Relaxed structures from a DFT study of C on Si's site at the antiphase boundary on (110) in SiC (F-43m)

They can include metastable forms and reference structures, such as a clean host or a free molecule. Learned potentials proposed many of the starting structures, and made any amorphous part.

A guest at one site (C177Si175), relaxed in r2SCAN:
352
Lattice="6.1609 -8.7129 0 6.1609 8.7129 0 0 0 34.0665" pbc="T T T"
Si 4.621 -6.33 0.678
Si 7.701 -6.316 0.731
C 6.16 -5.24 0.683
Si 1.54 -1.97 0.689
Si 4.622 -1.974 0.696
Si 7.701 -1.974 0.678
Si 10.78 -1.974 0.696
C 3.07 -0.868 0.713
C 6.161 -0.884 0.686
C 9.241 -0.884 0.686
Si 4.62 2.383 0.678
Si 7.701 2.382 0.676
C 3.081 3.473 0.683
C 6.16 3.471 0.684
C 9.242 3.471 0.684
C 6.171 7.845 0.713
Si 3.086 -4.156 2.229
Si 6.194 -4.184 2.24
Si 9.208 -4.184 2.24
C 4.638 -3.087 2.224
C 7.701 -3.062 2.207
Si 6.16 0.207 2.228
Si 9.242 0.207 2.228
C 4.622 1.292 2.209
C 7.701 1.293 2.209
C 10.78 1.292 2.209
Si 6.155 4.556 2.229
C 4.603 5.626 2.224
C 7.701 5.642 2.213
Si 6.175 -8.474 2.264
Si 3.066 0.239 2.264
C 1.54 1.412 2.378
Si 4.667 -6.344 3.738
C 7.701 -6.336 3.737
Si 1.54 -1.978 3.741
Si 4.628 -1.983 3.742
Si 7.701 -1.976 3.74
Si 10.775 -1.983 3.742
Si 4.574 2.369 3.738
Si 7.701 2.379 3.74
C 6.325 -5.362 3.771
C 3.084 -0.894 3.779
C 6.162 -0.889 3.776
C 9.241 -0.889 3.776
C 2.916 3.351 3.77
C 6.136 3.463 3.775
C 9.266 3.463 3.775
C 6.157 7.819 3.779
C 1.54 1.427 5.069
C 4.642 -3.095 5.236
C 4.599 5.617 5.236
C 7.701 5.638 5.247
Si 6.179 -8.463 5.285
Si 3.087 -4.154 5.322
Si 6.198 -4.187 5.31
Si 9.205 -4.187 5.31
C 7.701 -3.067 5.251
Si 6.161 0.209 5.324
Si 9.242 0.209 5.324
Si 3.063 0.25 5.285
C 4.623 1.29 5.25
C 7.701 1.29 5.251
C 10.779 1.29 5.25
Si 6.154 4.558 5.322
Si 7.701 -6.338 6.703
Si 4.622 -6.34 6.772
Si 1.54 -1.979 6.76
Si 4.619 -1.982 6.752
Si 7.701 -1.985 6.771
Si 10.784 -1.982 6.752
Si 4.619 2.373 6.771
Si 7.701 2.373 6.774
C 6.165 -5.251 6.905
C 3.067 -0.87 6.874
C 6.161 -0.891 6.901
C 9.242 -0.891 6.901
C 3.077 3.462 6.905
C 6.16 3.465 6.903
C 9.242 3.465 6.903
C 6.175 7.843 6.874
C 6.158 -4.553 8.381
C 3.081 -0.204 8.371
C 6.161 -0.203 8.386
C 9.242 -0.203 8.386
C 3.084 4.16 8.381
C 6.162 4.156 8.386
C 9.24 4.156 8.386
C 6.161 8.509 8.371
Si 4.616 -3.458 8.51
Si 7.701 -3.464 8.516
Si 1.54 0.885 8.477
Si 4.621 0.891 8.513
Si 7.701 0.891 8.518
Si 10.781 0.891 8.513
Si 4.626 5.254 8.51
Si 7.701 5.252 8.513
Si 6.16 -5.655 9.958
C 4.62 -2.382 10.038
C 7.701 -2.383 10.041
Si 3.08 -1.301 9.958
Si 6.161 -1.301 9.966
Si 9.242 -1.301 9.966
C 1.541 1.974 10.008
C 4.621 1.974 10.038
C 7.701 1.973 10.042
C 10.782 1.974 10.038
Si 3.082 3.058 9.958
Si 6.162 3.056 9.966
Si 9.241 3.056 9.966
C 4.621 6.331 10.038
C 7.701 6.331 10.038
Si 6.162 7.412 9.958
C 6.162 -4.562 11.515
C 3.08 -0.203 11.511
C 6.161 -0.204 11.519
C 9.242 -0.204 11.519
Si 1.541 0.885 11.537
C 3.08 4.151 11.515
C 6.161 4.152 11.519
C 9.242 4.152 11.519
C 6.162 8.51 11.511
Si 4.621 -3.474 11.552
Si 7.701 -3.474 11.554
Si 4.621 0.883 11.553
Si 7.701 0.883 11.555
Si 10.782 0.883 11.553
Si 4.621 5.239 11.552
Si 7.701 5.24 11.553
Si 6.161 -5.653 13.069
C 4.621 -2.385 13.086
C 7.701 -2.385 13.088
Si 3.08 -1.296 13.068
Si 6.161 -1.297 13.072
Si 9.242 -1.297 13.072
C 1.541 1.971 13.077
C 4.621 1.971 13.088
C 7.701 1.972 13.089
C 10.782 1.971 13.088
Si 3.081 3.059 13.069
Si 6.161 3.06 13.072
Si 9.242 3.06 13.072
C 4.621 6.328 13.086
C 7.701 6.329 13.087
Si 6.162 7.417 13.068
C 6.161 -4.563 14.615
Si 4.621 -3.472 14.623
Si 7.701 -3.473 14.623
C 3.081 -0.206 14.614
C 6.161 -0.206 14.617
C 9.242 -0.206 14.617
Si 1.541 0.884 14.617
Si 4.621 0.884 14.623
Si 7.701 0.884 14.624
Si 10.782 0.884 14.623
C 3.081 4.15 14.615
C 6.161 4.151 14.617
C 9.242 4.151 14.617
Si 4.621 5.241 14.623
Si 7.701 5.241 14.623
C 6.161 8.507 14.614
Si 6.161 -5.652 16.161
C 4.621 -2.385 16.162
C 7.701 -2.385 16.162
Si 3.081 -1.295 16.161
Si 6.161 -1.296 16.162
Si 9.242 -1.296 16.162
C 1.541 1.972 16.158
C 4.621 1.972 16.162
C 7.701 1.972 16.163
C 10.782 1.972 16.162
Si 3.081 3.061 16.161
Si 6.161 3.061 16.162
Si 9.242 3.061 16.162
C 4.621 6.328 16.162
C 7.701 6.329 16.162
Si 6.161 7.418 16.161
C 6.161 -4.562 17.707
Si 4.621 -3.472 17.701
Si 7.701 -3.472 17.701
C 3.081 -0.206 17.707
C 6.161 -0.206 17.708
C 9.242 -0.206 17.708
Si 1.541 0.884 17.699
Si 4.621 0.884 17.701
Si 7.701 0.884 17.701
Si 10.782 0.884 17.701
C 3.081 4.151 17.707
C 6.161 4.151 17.708
C 9.242 4.151 17.708
Si 4.621 5.241 17.701
Si 7.701 5.241 17.701
C 6.161 8.507 17.707
C 4.621 -2.385 19.237
C 7.701 -2.385 19.237
C 1.54 1.972 19.236
C 4.621 1.972 19.237
C 7.701 1.972 19.237
C 10.782 1.972 19.237
C 4.621 6.328 19.237
C 7.701 6.328 19.237
Si 6.161 -5.653 19.253
Si 3.081 -1.296 19.253
Si 6.161 -1.296 19.254
Si 9.242 -1.296 19.254
Si 3.081 3.06 19.253
Si 6.161 3.06 19.254
Si 9.242 3.06 19.254
Si 6.161 7.417 19.253
C 6.161 -4.561 20.808
Si 4.621 -3.473 20.772
Si 7.701 -3.473 20.772
C 3.081 -0.204 20.808
C 6.161 -0.204 20.808
C 9.242 -0.204 20.808
Si 1.54 0.884 20.772
Si 4.621 0.884 20.772
Si 7.701 0.883 20.772
Si 10.782 0.884 20.772
C 3.081 4.152 20.808
C 6.161 4.153 20.808
C 9.242 4.153 20.808
Si 4.621 5.24 20.772
Si 7.701 5.24 20.772
C 6.161 8.509 20.808
C 4.621 -2.382 22.287
C 7.701 -2.382 22.287
C 1.54 1.974 22.288
C 4.621 1.974 22.287
C 7.701 1.974 22.287
C 10.782 1.974 22.287
C 4.621 6.331 22.287
C 7.701 6.331 22.287
Si 6.161 -5.656 22.362
Si 3.081 -1.3 22.362
Si 6.161 -1.3 22.362
Si 9.241 -1.3 22.362
Si 3.081 3.057 22.362
Si 6.161 3.057 22.362
Si 9.241 3.057 22.362
Si 6.161 7.413 22.362
Si 4.621 -3.462 23.814
Si 7.701 -3.463 23.814
Si 1.54 0.894 23.815
Si 4.621 0.894 23.814
Si 7.701 0.894 23.813
Si 10.782 0.894 23.814
Si 4.621 5.251 23.814
Si 7.701 5.251 23.814
C 6.161 -4.557 23.945
C 3.081 -0.2 23.945
C 6.161 -0.2 23.944
C 9.241 -0.2 23.944
C 3.081 4.156 23.945
C 6.161 4.157 23.944
C 9.241 4.157 23.944
C 6.161 8.513 23.945
C 6.161 -5.244 25.433
C 3.08 -0.886 25.433
C 6.161 -0.887 25.432
C 9.241 -0.887 25.432
C 3.08 3.469 25.433
C 6.161 3.47 25.432
C 9.241 3.47 25.432
C 6.161 7.826 25.433
Si 4.62 -6.337 25.562
Si 7.701 -6.338 25.566
Si 1.54 -1.98 25.563
Si 4.62 -1.981 25.563
Si 7.701 -1.981 25.562
Si 10.782 -1.981 25.563
Si 4.621 2.376 25.562
Si 7.701 2.376 25.562
Si 6.161 -8.5 27.017
Si 3.08 -4.143 27.014
Si 6.161 -4.144 27.015
Si 9.241 -4.144 27.015
Si 3.08 0.213 27.017
Si 6.161 0.213 27.014
Si 9.241 0.213 27.014
Si 6.161 4.57 27.014
C 4.62 -3.061 27.09
C 7.701 -3.062 27.088
C 1.54 1.296 27.094
C 4.621 1.295 27.089
C 7.701 1.295 27.088
C 10.781 1.295 27.089
C 4.621 5.652 27.09
C 7.701 5.652 27.089
Si 4.62 -6.327 28.604
Si 7.701 -6.326 28.611
C 6.161 -5.24 28.57
Si 1.54 -1.97 28.605
Si 4.62 -1.97 28.605
Si 7.701 -1.971 28.603
Si 10.782 -1.97 28.605
C 3.08 -0.882 28.571
C 6.161 -0.883 28.567
C 9.241 -0.883 28.567
Si 4.621 2.386 28.604
Si 7.701 2.386 28.602
C 3.081 3.473 28.57
C 6.161 3.474 28.567
C 9.241 3.474 28.568
C 6.161 7.831 28.571
Si 6.161 -8.502 30.127
Si 3.08 -4.147 30.122
Si 6.161 -4.148 30.123
Si 9.241 -4.148 30.123
C 4.62 -3.059 30.14
C 7.701 -3.06 30.137
Si 3.08 0.21 30.127
Si 6.161 0.209 30.12
Si 9.241 0.209 30.12
C 4.621 1.298 30.138
C 7.701 1.297 30.136
C 10.781 1.298 30.138
Si 6.161 4.566 30.122
C 4.621 5.654 30.14
C 7.701 5.655 30.14
C 1.54 1.299 30.152
Si 4.62 -6.328 31.674
Si 7.701 -6.327 31.695
C 6.16 -5.238 31.67
Si 1.54 -1.97 31.676
Si 4.619 -1.97 31.676
Si 7.701 -1.972 31.671
Si 10.783 -1.97 31.676
C 3.079 -0.879 31.673
C 6.161 -0.882 31.664
C 9.241 -0.883 31.664
Si 4.621 2.385 31.674
Si 7.701 2.385 31.671
C 3.081 3.475 31.67
C 6.161 3.475 31.666
C 9.241 3.475 31.666
C 6.162 7.834 31.673
Si 6.161 -8.505 33.224
Si 3.079 -4.147 33.211
Si 6.159 -4.146 33.213
Si 9.243 -4.146 33.213
C 4.617 -3.054 33.216
C 7.701 -3.06 33.208
Si 3.08 0.208 33.224
Si 6.16 0.206 33.209
Si 9.242 0.206 33.209
C 4.62 1.295 33.21
C 7.701 1.294 33.207
C 10.782 1.295 33.21
Si 6.162 4.565 33.211
C 4.625 5.658 33.216
C 7.701 5.656 33.214
C 1.54 1.295 33.251

A guest at one site (C177Si175), relaxed in r2SCAN:
352
Lattice="6.1609 -8.7129 0 6.1609 8.7129 0 0 0 34.0665" pbc="T T T"
Si 4.655 -6.367 0.691
Si 7.666 -6.366 0.691
C 6.161 -5.241 0.681
Si 4.62 -1.973 0.676
Si 7.701 -1.973 0.676
Si 1.526 -1.941 0.711
Si 10.795 -1.941 0.712
C 3.081 -0.886 0.681
C 6.161 -0.884 0.681
C 9.24 -0.886 0.681
Si 4.614 2.375 0.677
Si 7.707 2.376 0.678
C 3.061 3.445 0.698
C 9.26 3.445 0.698
C 6.161 3.463 0.685
C 6.161 7.944 0.847
C 6.161 -8.505 2.216
Si 3.087 -4.159 2.222
Si 6.161 -4.151 2.223
Si 9.235 -4.159 2.222
C 4.621 -3.063 2.206
C 7.7 -3.063 2.206
Si 3.033 0.193 2.223
Si 6.161 0.203 2.223
Si 9.288 0.193 2.223
C 1.374 1.177 2.206
C 10.947 1.177 2.206
C 4.595 1.287 2.206
C 7.726 1.288 2.206
Si 6.161 4.559 2.222
C 4.615 5.641 2.204
C 7.706 5.641 2.204
C 6.161 7.938 3.593
Si 4.656 -6.365 3.72
Si 7.666 -6.365 3.72
Si 4.62 -1.972 3.735
Si 7.701 -1.972 3.735
Si 1.525 -1.94 3.695
Si 10.796 -1.94 3.695
Si 4.614 2.377 3.734
Si 7.707 2.377 3.734
C 6.161 -5.243 3.774
C 3.081 -0.887 3.771
C 6.161 -0.886 3.773
C 9.24 -0.887 3.771
C 3.062 3.445 3.756
C 9.259 3.445 3.756
C 6.161 3.462 3.769
C 4.621 -3.063 5.245
C 7.701 -3.064 5.245
C 1.54 1.291 5.249
C 4.62 1.29 5.249
C 7.702 1.29 5.249
C 10.782 1.291 5.249
C 4.633 5.67 5.218
C 7.689 5.67 5.217
Si 6.161 -8.493 5.265
Si 3.08 -4.143 5.303
Si 6.161 -4.146 5.322
Si 9.241 -4.143 5.303
Si 3.079 0.21 5.321
Si 6.161 0.21 5.323
Si 9.242 0.21 5.321
Si 6.161 4.573 5.31
Si 4.617 -6.333 6.766
Si 7.704 -6.333 6.766
Si 1.54 -1.984 6.757
Si 4.619 -1.983 6.77
Si 7.702 -1.983 6.77
Si 10.782 -1.984 6.757
Si 4.622 2.378 6.768
Si 7.7 2.378 6.768
C 6.161 -5.244 6.901
C 3.079 -0.89 6.899
C 6.161 -0.89 6.901
C 9.242 -0.89 6.899
C 3.085 3.476 6.891
C 6.161 3.474 6.895
C 9.236 3.476 6.891
C 6.161 7.815 6.863
C 6.161 -4.556 8.387
C 3.081 -0.201 8.385
C 6.161 -0.2 8.387
C 9.24 -0.201 8.385
C 3.081 4.157 8.382
C 6.161 4.157 8.384
C 9.241 4.157 8.382
C 6.161 8.516 8.359
Si 4.62 -3.463 8.517
Si 7.701 -3.463 8.517
Si 1.543 0.895 8.508
Si 4.621 0.894 8.516
Si 7.701 0.895 8.516
Si 10.779 0.895 8.508
Si 4.621 5.251 8.511
Si 7.701 5.251 8.511
Si 6.161 -5.657 9.966
C 4.62 -2.382 10.042
C 7.701 -2.382 10.042
Si 3.081 -1.299 9.966
Si 6.161 -1.3 9.968
Si 9.241 -1.299 9.966
C 1.54 1.973 10.038
C 4.621 1.974 10.042
C 7.701 1.974 10.042
C 10.782 1.973 10.038
Si 3.08 3.056 9.964
Si 6.161 3.057 9.966
Si 9.241 3.056 9.964
C 4.621 6.333 10.036
C 7.701 6.332 10.036
Si 6.161 7.415 9.954
C 6.161 -4.561 11.52
C 3.081 -0.204 11.52
C 6.161 -0.204 11.521
C 9.241 -0.204 11.52
C 3.081 4.153 11.518
C 6.161 4.153 11.518
C 9.241 4.153 11.518
C 6.161 8.509 11.513
Si 4.621 -3.473 11.556
Si 7.701 -3.473 11.556
Si 1.54 0.883 11.553
Si 4.621 0.883 11.556
Si 7.701 0.883 11.556
Si 10.782 0.883 11.553
Si 4.621 5.241 11.552
Si 7.701 5.241 11.552
Si 6.161 -5.653 13.073
C 4.621 -2.385 13.09
C 7.701 -2.385 13.09
Si 3.081 -1.296 13.073
Si 6.161 -1.297 13.074
Si 9.241 -1.296 13.073
C 1.54 1.971 13.089
C 4.621 1.972 13.09
C 7.701 1.972 13.09
C 10.782 1.971 13.089
Si 3.081 3.06 13.072
Si 6.161 3.06 13.073
Si 9.241 3.06 13.072
C 4.621 6.328 13.088
C 7.701 6.328 13.088
Si 6.161 7.416 13.07
C 6.161 -4.563 14.619
Si 4.621 -3.472 14.626
Si 7.701 -3.473 14.626
C 3.081 -0.206 14.619
C 6.161 -0.206 14.619
C 9.241 -0.206 14.619
Si 1.54 0.884 14.625
Si 4.621 0.884 14.626
Si 7.701 0.884 14.626
Si 10.782 0.884 14.625
C 3.081 4.151 14.618
C 6.161 4.151 14.618
C 9.241 4.151 14.618
Si 4.621 5.241 14.625
Si 7.701 5.241 14.625
C 6.161 8.507 14.616
Si 6.161 -5.652 16.164
C 4.621 -2.385 16.165
C 7.701 -2.385 16.165
Si 3.081 -1.295 16.164
Si 6.161 -1.296 16.165
Si 9.241 -1.295 16.164
C 1.54 1.972 16.164
C 4.621 1.972 16.165
C 7.701 1.972 16.164
C 10.782 1.971 16.164
Si 3.081 3.061 16.164
Si 6.161 3.061 16.164
Si 9.242 3.061 16.164
C 4.621 6.328 16.164
C 7.701 6.328 16.164
Si 6.161 7.417 16.163
C 6.161 -4.563 17.71
Si 4.621 -3.472 17.703
Si 7.701 -3.473 17.703
C 3.081 -0.206 17.71
C 6.161 -0.206 17.71
C 9.241 -0.206 17.71
Si 1.54 0.884 17.703
Si 4.621 0.884 17.703
Si 7.701 0.884 17.703
Si 10.782 0.884 17.703
C 3.081 4.15 17.71
C 6.161 4.151 17.71
C 9.242 4.15 17.71
Si 4.621 5.241 17.703
Si 7.701 5.24 17.703
C 6.161 8.507 17.709
C 4.621 -2.385 19.239
C 7.701 -2.385 19.239
C 1.54 1.971 19.239
C 4.621 1.971 19.239
C 7.701 1.972 19.239
C 10.782 1.971 19.239
C 4.621 6.328 19.239
C 7.701 6.328 19.239
Si 6.161 -5.653 19.256
Si 3.081 -1.297 19.256
Si 6.161 -1.297 19.256
Si 9.241 -1.297 19.256
Si 3.081 3.06 19.256
Si 6.161 3.06 19.256
Si 9.242 3.06 19.256
Si 6.161 7.416 19.256
C 6.161 -4.561 20.81
Si 4.621 -3.473 20.774
Si 7.701 -3.473 20.774
C 3.081 -0.204 20.81
C 6.161 -0.204 20.809
C 9.242 -0.204 20.81
Si 1.54 0.883 20.774
Si 4.621 0.883 20.774
Si 7.701 0.883 20.774
Si 10.782 0.883 20.774
C 3.081 4.152 20.81
C 6.161 4.152 20.81
C 9.242 4.152 20.81
Si 4.621 5.24 20.774
Si 7.701 5.24 20.774
C 6.161 8.508 20.81
C 4.621 -2.382 22.289
C 7.701 -2.382 22.289
C 1.54 1.974 22.29
C 4.621 1.974 22.289
C 7.701 1.974 22.289
C 10.782 1.974 22.289
C 4.621 6.331 22.29
C 7.701 6.331 22.29
Si 6.161 -5.657 22.363
Si 3.081 -1.3 22.363
Si 6.161 -1.3 22.363
Si 9.242 -1.3 22.363
Si 3.081 3.056 22.364
Si 6.161 3.056 22.364
Si 9.242 3.056 22.364
Si 6.161 7.413 22.365
Si 4.621 -3.463 23.815
Si 7.701 -3.463 23.815
Si 1.541 0.894 23.816
Si 4.621 0.894 23.815
Si 7.701 0.894 23.815
Si 10.782 0.894 23.816
Si 4.621 5.25 23.816
Si 7.701 5.25 23.816
C 6.161 -4.557 23.945
C 3.081 -0.2 23.946
C 6.161 -0.2 23.945
C 9.241 -0.2 23.946
C 3.081 4.156 23.946
C 6.161 4.156 23.946
C 9.242 4.156 23.946
C 6.161 8.513 23.949
C 6.161 -5.244 25.433
C 3.081 -0.887 25.434
C 6.161 -0.887 25.433
C 9.242 -0.887 25.434
C 3.081 3.47 25.434
C 6.161 3.47 25.434
C 9.241 3.47 25.434
C 6.161 7.825 25.438
Si 4.621 -6.338 25.565
Si 7.702 -6.338 25.565
Si 1.54 -1.981 25.566
Si 4.621 -1.981 25.563
Si 7.701 -1.981 25.563
Si 10.782 -1.981 25.566
Si 4.621 2.376 25.564
Si 7.701 2.376 25.564
Si 6.161 -8.5 27.023
Si 3.08 -4.143 27.017
Si 6.161 -4.144 27.015
Si 9.242 -4.143 27.017
Si 3.081 0.213 27.015
Si 6.161 0.213 27.014
Si 9.241 0.213 27.015
Si 6.161 4.57 27.017
C 4.621 -3.062 27.089
C 7.701 -3.062 27.089
C 1.541 1.295 27.091
C 4.621 1.295 27.089
C 7.701 1.295 27.089
C 10.781 1.295 27.091
C 4.621 5.653 27.093
C 7.701 5.653 27.093
Si 4.621 -6.328 28.606
Si 7.701 -6.328 28.606
C 6.161 -5.241 28.568
Si 1.54 -1.969 28.61
Si 4.621 -1.971 28.603
Si 7.701 -1.971 28.603
Si 10.782 -1.969 28.61
C 3.081 -0.883 28.569
C 6.161 -0.883 28.567
C 9.241 -0.883 28.569
Si 4.621 2.386 28.604
Si 7.701 2.386 28.604
C 3.081 3.473 28.571
C 6.161 3.474 28.57
C 9.241 3.473 28.571
C 6.161 7.831 28.583
Si 6.161 -8.502 30.143
Si 3.079 -4.146 30.125
Si 6.161 -4.148 30.12
Si 9.243 -4.146 30.125
C 4.621 -3.06 30.136
C 7.701 -3.06 30.136
Si 3.081 0.209 30.122
Si 6.161 0.209 30.12
Si 9.241 0.209 30.122
C 1.541 1.298 30.142
C 4.621 1.298 30.138
C 7.701 1.298 30.138
C 10.78 1.298 30.142
Si 6.161 4.567 30.125
C 4.622 5.656 30.145
C 7.7 5.656 30.145
Si 4.619 -6.325 31.675
Si 7.702 -6.325 31.675
C 6.161 -5.238 31.664
Si 1.54 -1.972 31.685
Si 4.62 -1.973 31.671
Si 7.702 -1.974 31.671
Si 10.782 -1.972 31.685
C 3.08 -0.884 31.665
C 6.161 -0.885 31.663
C 9.241 -0.884 31.665
Si 4.622 2.386 31.673
Si 7.7 2.386 31.673
C 3.084 3.479 31.672
C 6.161 3.478 31.669
C 9.237 3.48 31.672
C 6.161 7.829 31.704
Si 3.082 -4.151 33.225
Si 6.161 -4.151 33.207
Si 9.239 -4.151 33.225
C 4.62 -3.062 33.208
C 7.701 -3.062 33.208
Si 3.079 0.206 33.207
Si 6.161 0.206 33.205
Si 9.242 0.206 33.207
C 1.54 1.295 33.205
C 4.62 1.293 33.205
C 7.702 1.293 33.205
C 10.781 1.295 33.205
Si 6.161 4.566 33.218
C 4.631 5.667 33.234
C 7.691 5.667 33.233
Si 6.161 -8.494 33.258
